Relaxed surfaces of Ir3Os (P63/mmc)

Miller indices refer to the conventional cell with roughly a = 5.5 Å, c = 4.4 Å. A slab's termination, or an adsorbate's site, needn't be the most stable one. Unless it was free, the lattice is the bulk crystal's, which may come from another functional.

A (10-10) slab (12 Ir and 4 Os atoms), relaxed in r2SCAN:
16
Lattice="4.3778 0 0 0 5.4699 0 0 0 22.2703" pbc="T T F"
Ir 3.283 1.408 7.353
Ir 3.283 4.062 7.353
Ir 1.094 0 7.914
Os 1.094 2.735 7.924
Os 3.283 0 9.537
Ir 3.283 2.735 9.651
Ir 1.094 1.337 10.317
Ir 1.094 4.133 10.317
Ir 3.283 1.337 11.954
Ir 3.283 4.133 11.954
Ir 1.094 2.735 12.62
Os 1.094 0 12.734
Os 3.283 2.735 14.347
Ir 3.283 0 14.357
Ir 1.094 1.408 14.917
Ir 1.094 4.062 14.917

A (10-10) slab with H2O added as an adsorbate (2 H, 24 Ir, 1 O and 8 Os atoms), relaxed in r2SCAN with the first 16 atoms held:
35
Lattice="4.3778 5.4699 0 -4.3778 5.4699 0 0 0 22.2703" pbc="T T F"
Ir -1.094 1.408 6.103
Ir -1.094 4.062 6.103
Ir -1.094 6.878 6.103
Ir -1.094 9.532 6.103
Os 1.094 2.735 6.674
Ir -3.283 5.47 6.664
Ir 1.094 5.47 6.664
Os 1.094 8.205 6.674
Os -1.094 5.47 8.287
Os 3.283 5.47 8.287
Ir -1.094 2.735 8.401
Ir -1.094 8.205 8.401
Ir -3.283 4.133 9.067
Ir 1.094 4.133 9.067
Ir -3.283 6.807 9.067
Ir 1.094 6.807 9.067
Ir -1.093 4.127 10.698
Ir 3.282 4.126 10.699
Ir -1.094 6.798 10.7
Ir 3.282 6.798 10.699
Ir 1.094 2.708 11.404
Ir 1.095 8.2 11.361
Os -3.284 5.472 11.495
Os 1.094 5.456 11.481
Os -1.103 2.737 13.092
Ir -1.093 5.465 13.093
Ir 3.28 5.463 13.091
Os -1.088 8.205 13.093
Ir 1.091 1.415 13.705
Ir 1.093 4.082 13.668
Ir 1.093 6.868 13.668
Ir 1.093 9.495 13.665
O -3.376 6.7 15.963
H 0.114 0.864 16.084
H -2.772 5.959 16.117

A (10-10) slab with H2O added as an adsorbate (2 H, 24 Ir, 1 O and 8 Os atoms), relaxed in r2SCAN with the first 16 atoms held:
35
Lattice="4.3778 5.4699 0 -4.3778 5.4699 0 0 0 22.2703" pbc="T T F"
Ir -1.094 1.408 6.103
Ir -1.094 4.062 6.103
Ir -1.094 6.878 6.103
Ir -1.094 9.532 6.103
Os 1.094 2.735 6.674
Ir -3.283 5.47 6.664
Ir 1.094 5.47 6.664
Os 1.094 8.205 6.674
Os -1.094 5.47 8.287
Os 3.283 5.47 8.287
Ir -1.094 2.735 8.401
Ir -1.094 8.205 8.401
Ir -3.283 4.133 9.067
Ir 1.094 4.133 9.067
Ir -3.283 6.807 9.067
Ir 1.094 6.807 9.067
Ir -1.089 4.136 10.7
Ir 3.278 4.135 10.702
Ir -1.1 6.805 10.702
Ir 3.289 6.804 10.7
Ir 1.094 2.735 11.369
Ir 1.095 8.205 11.359
Os -3.283 5.451 11.496
Os 1.094 5.488 11.496
Os -1.085 2.735 13.084
Ir -1.095 5.471 13.11
Ir 3.283 5.469 13.11
Os -1.098 8.205 13.092
Ir 1.095 1.404 13.671
Ir 1.095 4.065 13.671
Ir 1.096 6.862 13.672
Ir 1.096 9.547 13.672
H -2.125 3.492 16.291
H 2.253 7.448 16.291
O 1.663 8.205 16.39

A (10-10) slab with NH3 added as an adsorbate (3 H, 24 Ir, 1 N and 8 Os atoms), relaxed in r2SCAN with the first 16 atoms held:
36
Lattice="4.3778 5.4699 0 -4.3778 5.4699 0 0 0 22.2703" pbc="T T F"
Ir -1.094 1.408 6.103
Ir -1.094 4.062 6.103
Ir -1.094 6.878 6.103
Ir -1.094 9.532 6.103
Os 1.094 2.735 6.674
Ir -3.283 5.47 6.664
Ir 1.094 5.47 6.664
Os 1.094 8.205 6.674
Os -1.094 5.47 8.287
Os 3.283 5.47 8.287
Ir -1.094 2.735 8.401
Ir -1.094 8.205 8.401
Ir -3.283 4.133 9.067
Ir 1.094 4.133 9.067
Ir -3.283 6.807 9.067
Ir 1.094 6.807 9.067
Ir -1.092 4.124 10.699
Ir 3.282 4.124 10.698
Ir -1.095 6.797 10.7
Ir 3.285 6.797 10.7
Ir 1.095 2.705 11.405
Ir 1.095 8.201 11.367
Os -3.283 5.468 11.493
Os 1.095 5.451 11.478
Os -1.097 2.729 13.096
Ir -1.093 5.459 13.084
Ir 3.283 5.46 13.084
Os -1.091 8.199 13.095
Ir 1.095 1.414 13.735
Ir 1.095 4.084 13.67
Ir 1.095 6.862 13.669
Ir 1.095 9.482 13.664
N -3.275 6.765 15.875
H 0.298 0.761 16.184
H -2.427 6.301 16.18
H 1.064 2.225 16.275

A (10-10) slab with NH3 added as an adsorbate (3 H, 24 Ir, 1 N and 8 Os atoms), relaxed in r2SCAN with the first 16 atoms held:
36
Lattice="4.3778 5.4699 0 -4.3778 5.4699 0 0 0 22.2703" pbc="T T F"
Ir -1.094 1.408 6.103
Ir -1.094 4.062 6.103
Ir -1.094 6.878 6.103
Ir -1.094 9.532 6.103
Os 1.094 2.735 6.674
Ir -3.283 5.47 6.664
Ir 1.094 5.47 6.664
Os 1.094 8.205 6.674
Os -1.094 5.47 8.287
Os 3.283 5.47 8.287
Ir -1.094 2.735 8.401
Ir -1.094 8.205 8.401
Ir -3.283 4.133 9.067
Ir 1.094 4.133 9.067
Ir -3.283 6.807 9.067
Ir 1.094 6.807 9.067
Ir -1.094 4.125 10.696
Ir 3.283 4.14 10.699
Ir -1.095 6.8 10.699
Ir 3.284 6.815 10.696
Ir 1.11 2.735 11.38
Ir 1.078 8.205 11.378
Os -3.283 5.47 11.458
Os 1.095 5.47 11.458
Os -1.092 2.735 13.082
Ir 3.284 5.419 13.073
Ir -1.094 5.521 13.073
Os -1.094 8.205 13.284
Ir 1.032 1.376 13.665
Ir -3.217 4.091 13.662
Ir 1.032 4.094 13.665
Ir 1.161 6.849 13.662
N -1.098 8.205 15.474
H -0.613 7.374 15.802
H -2.051 8.205 15.828
H -0.613 9.035 15.802

A (0001) slab (12 Ir and 4 Os atoms), relaxed in r2SCAN:
16
Lattice="5.4699 0 0 -2.7349 4.737 0 0 0 20.9467" pbc="T T F"
Ir 0 1.614 7.252
Os 2.735 1.579 7.255
Ir -1.337 3.93 7.252
Ir 1.337 3.93 7.252
Ir 1.37 0.791 9.394
Ir 4.1 0.791 9.394
Os 0 3.158 9.367
Ir 2.735 3.155 9.394
Ir 0 1.582 11.552
Os 2.735 1.579 11.579
Ir -1.365 3.946 11.552
Ir 1.365 3.946 11.552
Ir 1.398 0.807 13.694
Ir 4.072 0.807 13.694
Ir 2.735 3.123 13.694
Os 0 3.158 13.692

A (0001) slab with H2O added as an adsorbate (2 H, 36 Ir, 1 O and 12 Os atoms), relaxed in r2SCAN with the first 24 atoms held:
51
Lattice="0 9.4741 0 -8.2048 4.737 0 0 0 20.9467" pbc="T T F"
Os -2.735 1.579 6.005
Ir 0 1.614 6.002
Ir -6.807 3.93 6.002
Ir -4.133 3.93 6.002
Ir -1.337 3.93 6.002
Os -5.47 6.316 6.005
Os 0 6.316 6.005
Ir -2.735 6.351 6.002
Ir -6.868 8.667 6.002
Ir -4.072 8.667 6.002
Ir -1.398 8.667 6.002
Ir -5.47 11.088 6.002
Ir -1.37 0.791 8.144
Os -5.47 3.158 8.117
Ir -2.735 3.155 8.144
Os 0 3.158 8.117
Ir -6.835 5.528 8.144
Ir -4.105 5.528 8.144
Ir -1.365 5.528 8.144
Ir -5.47 7.892 8.144
Os -2.735 7.895 8.117
Ir 0 7.892 8.144
Ir -6.84 10.265 8.144
Ir -4.1 10.265 8.144
Os -2.737 1.58 10.331
Ir -6.842 3.949 10.324
Ir -4.1 3.949 10.325
Ir -1.364 3.944 10.301
Ir -8.203 6.319 10.303
Os -5.47 6.314 10.331
Ir -2.736 6.321 10.301
Ir -6.841 8.685 10.304
Ir -4.099 8.684 10.303
Ir -1.369 8.681 10.304
Ir -5.471 11.048 10.324
Os -8.202 11.055 10.332
Os -0.001 3.158 12.448
Os -2.736 7.895 12.448
Ir -1.395 0.806 12.451
Ir -2.712 3.118 12.451
Ir -1.341 5.542 12.45
Ir -6.811 5.565 12.451
Ir -4.126 5.566 12.451
Ir -5.469 7.864 12.451
Ir -0.019 7.852 12.452
Ir -6.884 10.268 12.452
Ir -4.057 10.268 12.451
Os -5.474 12.63 12.489
O -5.423 3.186 14.723
H -4.563 2.786 14.927
H -5.333 4.13 14.925

A (0001) slab with H2O added as an adsorbate (2 H, 36 Ir, 1 O and 12 Os atoms), relaxed in r2SCAN with the first 24 atoms held:
51
Lattice="0 9.4741 0 -8.2048 4.737 0 0 0 20.9467" pbc="T T F"
Os -2.735 1.579 6.005
Ir 0 1.614 6.002
Ir -6.807 3.93 6.002
Ir -4.133 3.93 6.002
Ir -1.337 3.93 6.002
Os -5.47 6.316 6.005
Os 0 6.316 6.005
Ir -2.735 6.351 6.002
Ir -6.868 8.667 6.002
Ir -4.072 8.667 6.002
Ir -1.398 8.667 6.002
Ir -5.47 11.088 6.002
Ir -1.37 0.791 8.144
Os -5.47 3.158 8.117
Ir -2.735 3.155 8.144
Os 0 3.158 8.117
Ir -6.835 5.528 8.144
Ir -4.105 5.528 8.144
Ir -1.365 5.528 8.144
Ir -5.47 7.892 8.144
Os -2.735 7.895 8.117
Ir 0 7.892 8.144
Ir -6.84 10.265 8.144
Ir -4.1 10.265 8.144
Os -2.737 1.58 10.327
Ir 0.001 1.583 10.3
Ir -4.105 3.945 10.3
Ir -1.364 3.948 10.308
Os -5.472 6.317 10.327
Ir -2.73 6.324 10.304
Ir -6.841 8.689 10.327
Ir -4.097 8.681 10.309
Ir -1.372 8.676 10.304
Ir -5.475 11.054 10.327
Ir -6.836 13.418 10.308
Os 0 6.316 10.355
Ir -1.394 0.81 12.45
Os -0.014 3.139 12.444
Os -5.461 3.179 12.444
Ir -4.134 5.54 12.45
Ir -2.735 3.125 12.453
Ir -6.809 5.543 12.453
Ir -1.352 5.541 12.463
Ir -5.462 7.846 12.452
Os -2.735 7.895 12.452
Ir -0.005 7.874 12.463
Ir -6.871 10.283 12.501
Ir -4.056 10.281 12.452
O -6.702 10.186 14.813
H -6.598 9.237 14.975
H -5.829 10.57 14.975

A (0001) slab with NH3 added as an adsorbate (3 H, 36 Ir, 1 N and 12 Os atoms), relaxed in r2SCAN with the first 24 atoms held:
52
Lattice="0 9.4741 0 -8.2048 4.737 0 0 0 20.9467" pbc="T T F"
Os -2.735 1.579 6.005
Ir 0 1.614 6.002
Ir -6.807 3.93 6.002
Ir -4.133 3.93 6.002
Ir -1.337 3.93 6.002
Os -5.47 6.316 6.005
Os 0 6.316 6.005
Ir -2.735 6.351 6.002
Ir -6.868 8.667 6.002
Ir -4.072 8.667 6.002
Ir -1.398 8.667 6.002
Ir -5.47 11.088 6.002
Ir -1.37 0.791 8.144
Os -5.47 3.158 8.117
Ir -2.735 3.155 8.144
Os 0 3.158 8.117
Ir -6.835 5.528 8.144
Ir -4.105 5.528 8.144
Ir -1.365 5.528 8.144
Ir -5.47 7.892 8.144
Os -2.735 7.895 8.117
Ir 0 7.892 8.144
Ir -6.84 10.265 8.144
Ir -4.1 10.265 8.144
Os -2.737 1.58 10.329
Ir -1.366 3.944 10.303
Ir -6.844 3.952 10.322
Ir -4.096 3.951 10.323
Ir -8.203 6.319 10.303
Os -5.47 6.313 10.329
Ir -2.737 6.319 10.303
Ir -6.841 8.685 10.303
Ir -4.099 8.685 10.303
Ir -1.369 8.681 10.303
Ir -5.47 11.046 10.323
Os -8.202 11.055 10.329
Ir -2.712 3.117 12.449
Os 0 3.158 12.449
Ir -6.814 5.567 12.448
Ir -4.127 5.567 12.449
Os -2.735 7.895 12.449
Ir -0.023 7.855 12.448
Ir -6.885 10.264 12.449
Ir -4.055 10.264 12.449
Ir -1.394 0.805 12.45
Os -5.471 3.158 12.512
Ir -1.341 5.542 12.45
Ir -5.47 7.864 12.45
N -5.475 3.161 14.684
H -6.303 3.639 15.025
H -4.65 3.639 15.03
H -5.476 11.681 15.03

A (0001) slab with NH3 added as an adsorbate (3 H, 36 Ir, 1 N and 12 Os atoms), relaxed in r2SCAN with the first 24 atoms held:
52
Lattice="0 9.4741 0 -8.2048 4.737 0 0 0 20.9467" pbc="T T F"
Os -2.735 1.579 6.005
Ir 0 1.614 6.002
Ir -6.807 3.93 6.002
Ir -4.133 3.93 6.002
Ir -1.337 3.93 6.002
Os -5.47 6.316 6.005
Os 0 6.316 6.005
Ir -2.735 6.351 6.002
Ir -6.868 8.667 6.002
Ir -4.072 8.667 6.002
Ir -1.398 8.667 6.002
Ir -5.47 11.088 6.002
Ir -1.37 0.791 8.144
Os -5.47 3.158 8.117
Ir -2.735 3.155 8.144
Os 0 3.158 8.117
Ir -6.835 5.528 8.144
Ir -4.105 5.528 8.144
Ir -1.365 5.528 8.144
Ir -5.47 7.892 8.144
Os -2.735 7.895 8.117
Ir 0 7.892 8.144
Ir -6.84 10.265 8.144
Ir -4.1 10.265 8.144
Os -2.735 1.581 10.329
Ir -6.832 3.948 10.308
Ir -4.108 3.949 10.333
Ir -1.363 3.945 10.311
Ir -8.199 6.324 10.302
Os -5.475 6.319 10.344
Ir -2.739 6.32 10.334
Os -0.002 6.315 10.329
Ir -6.841 8.676 10.302
Ir -4.1 8.679 10.308
Ir -1.374 8.679 10.298
Ir -5.468 11.061 10.298
Os -2.721 7.921 12.443
Ir -6.862 10.279 12.45
Ir -1.394 10.277 12.45
Os -5.485 12.606 12.443
Ir -2.727 3.105 12.453
Ir -6.828 5.537 12.46
Ir -4.111 5.532 12.529
Ir -1.317 5.546 12.454
Os -8.199 7.892 12.45
Ir -5.474 7.882 12.46
Ir -4.071 10.277 12.453
Ir -8.201 12.598 12.453
N -4.093 5.52 14.686
H -4.1 4.565 15.031
H -4.922 6.004 15.016
H -3.265 5.993 15.032
